Relaxed structures from a DFT study of the aqueous cleavage of the In-O bond of InF2(H2O)-OIn(OH)2(H2O) (a cluster model of In2O3) by HF2⁻; 3 further explicit waters

They can include metastable forms and fragments. Learned potentials proposed many of the starting structures.

The reactants' complex (4 F, 13 H, 2 In and 8 O atoms, charge -1, singlet), relaxed in B3LYP-D4 in a continuum of water:
27
pbc="F F F"
O -1.511 1.206 -3.409
In -0.866 1.398 -1.49
O -1.249 2.962 -0.206
O 1.267 1.092 -1.68
O -1.33 -0.146 -0.144
In -0.423 -0.273 1.833
O 1.621 -0.684 0.988
F -2.271 0.106 2.685
F 0.45 -0.532 3.691
F 2.376 1.754 0.514
F 1.598 -1.42 -1.49
O -0.772 -2.514 1.668
O -0.567 -2.693 -0.984
O 0.134 1.9 1.784
H -2.423 1.526 -3.481
H -0.912 3.804 -0.55
H 1.741 1.423 -0.846
H 1.43 0.09 -1.689
H 1.599 -1.06 0.059
H 2.063 0.204 0.868
H -1.265 -1.019 -0.588
H -0.115 -3.033 2.159
H -0.677 -2.776 0.709
H 0.302 -2.289 -1.28
H -0.803 -3.382 -1.622
H 1.047 1.957 1.369
H -0.443 2.4 1.131

The products' complex (4 F, 13 H, 2 In and 8 O atoms, charge -1, singlet), relaxed in B3LYP-D4 in a continuum of water:
27
pbc="F F F"
O -3.861 0.124 -0.212
In -1.881 -0.199 0.186
O -1.105 -1.273 1.79
O -1.692 1.557 1.596
O -0.656 0.941 -1.188
In 2.022 1.002 1.039
O 1.392 -1.064 1.166
F 0.647 1.353 2.618
F 3.633 1.34 2.247
F 0.963 -2.496 -0.924
F 3.212 0.513 -0.624
O -1.489 -2 -1.117
O 1.356 -0.355 -2.375
O 1.016 2.504 -0.012
H -4.172 -0.528 -0.858
H -1.323 -2.212 1.689
H -0.786 1.528 2.036
H -1.746 2.417 1.15
H 0.44 -1.15 1.527
H 1.345 -1.596 0.311
H -0.074 1.645 -0.723
H -0.499 -2.251 -1.061
H 1.238 -1.239 -1.942
H 2.092 0.04 -1.85
H 0.022 0.397 -1.693
H 1.584 2.844 -0.72
H -1.677 -1.842 -2.056

An intermediate (4 F, 13 H, 2 In and 8 O atoms, charge -1, singlet), relaxed in B3LYP-D4 in a continuum of water:
27
pbc="F F F"
O 1.166 1.266 0.509
In -0.855 1.351 -0.045
O -2.066 3.001 -0.041
O -0.207 1.831 -2.172
O -1.451 -0.568 -0.7
In -0.434 -2.413 -0.103
O -1.357 0.603 2.033
F 0.338 -2.501 -2.073
F -1.109 -1.951 1.859
F 0.606 -4.096 0.537
F -2.125 -3.533 -0.578
O 1.493 -1.309 0.403
O 1.13 -0.239 -3.107
O 0.956 1.543 3.168
H 1.846 -1.588 1.262
H -2.562 3.033 0.791
H 0.292 1.044 -2.557
H -0.945 2.009 -2.777
H -0.625 0.906 2.628
H -1.291 -0.399 2.021
H -1.575 -0.569 -1.662
H 1.734 1.769 -0.094
H 1.428 -0.296 0.443
H 2.066 -0.15 -2.871
H 0.839 -1.103 -2.702
H 1.22 1.492 2.211
H 1.488 0.868 3.617

An intermediate (4 F, 13 H, 2 In and 8 O atoms, charge -1, singlet), relaxed in B3LYP-D4 in a continuum of water:
27
pbc="F F F"
O 3.981 0.042 -1.738
In 1.977 0.133 -1.349
O 0.435 0.839 -2.553
O 1.883 2.123 -0.264
O 1.196 -0.776 0.409
In -0.938 -1.219 0.548
O -1.399 0.602 -0.7
F -3.016 -1.487 0.713
F -0.763 -2.363 -1.218
F -0.336 2.369 0.905
F -0.59 -2.809 1.828
O 1.565 -1.939 -2.271
O -3.591 0.009 2.822
O -0.923 0.266 2.269
H 4.404 0.862 -1.441
H 0.321 0.256 -3.319
H 1.002 2.239 0.238
H 2.588 2.233 0.394
H -1.103 1.379 -0.148
H -0.791 0.653 -1.506
H 1.471 -0.283 1.198
H 0.667 -2.202 -1.91
H 2.186 -2.62 -1.966
H -4.147 0.76 2.562
H -3.545 -0.568 2.019
H -0.684 1.154 1.867
H -1.849 0.346 2.61
